Relaxed surfaces of PbTeLa2 (R-3m)

Miller indices refer to the conventional cell with roughly a = 4.6 Å, c = 22.7 Å. A slab's termination, or an adsorbate's site, needn't be the most stable one. Unless it was free, the lattice is the bulk crystal's, which may come from another functional.

A (10-14) slab (6 La, 3 Pb and 3 Te atoms), relaxed in r2SCAN+rVV10:
12
Lattice="4.6477 0 0 0 9.2668 0 0 0 22.2856" pbc="T T F"
Pb 2.324 6.885 7.814
Te 2.324 2.301 7.854
La 0 4.674 7.941
La 0 9.171 7.976
Pb 0 0 11.143
Te 0 4.633 11.143
La 2.324 7.022 11.089
La 2.324 2.245 11.197
La 0 0.096 14.31
La 0 4.593 14.345
Te 2.324 6.966 14.432
Pb 2.324 2.382 14.472

A (10-14) slab with CO added as an adsorbate (1 C, 12 La, 1 O, 6 Pb and 6 Te atoms), relaxed in r2SCAN+rVV10 with the first 16 atoms held:
26
Lattice="-9.2953 0 0 -4.6477 -9.2668 0 0 0 22.2856" pbc="T T F"
Te -11.619 -6.966 6.604
Te -6.972 -6.966 6.604
Pb -6.972 -2.382 6.564
Pb -2.324 -2.382 6.564
La -9.295 -4.593 6.691
La -4.648 -4.593 6.691
La -9.295 -0.096 6.726
La -4.648 -0.096 6.726
La -6.972 -2.245 9.839
La -2.324 -2.245 9.839
La -11.619 -7.022 9.947
La -6.972 -7.022 9.947
Te -9.295 -4.633 9.893
Te -4.648 -4.633 9.893
Pb -4.648 0 9.893
Pb 0 0 9.893
La -9.293 -9.243 13.048
La -9.293 -4.633 13.078
La -4.646 -9.231 13.176
Pb -11.519 -6.894 13.192
Pb -7.066 -6.894 13.194
La -4.645 -4.762 13.228
Te -6.965 -2.315 13.202
Te -2.327 -2.315 13.201
C -4.64 -6.821 14.594
O -4.64 -7.836 15.262
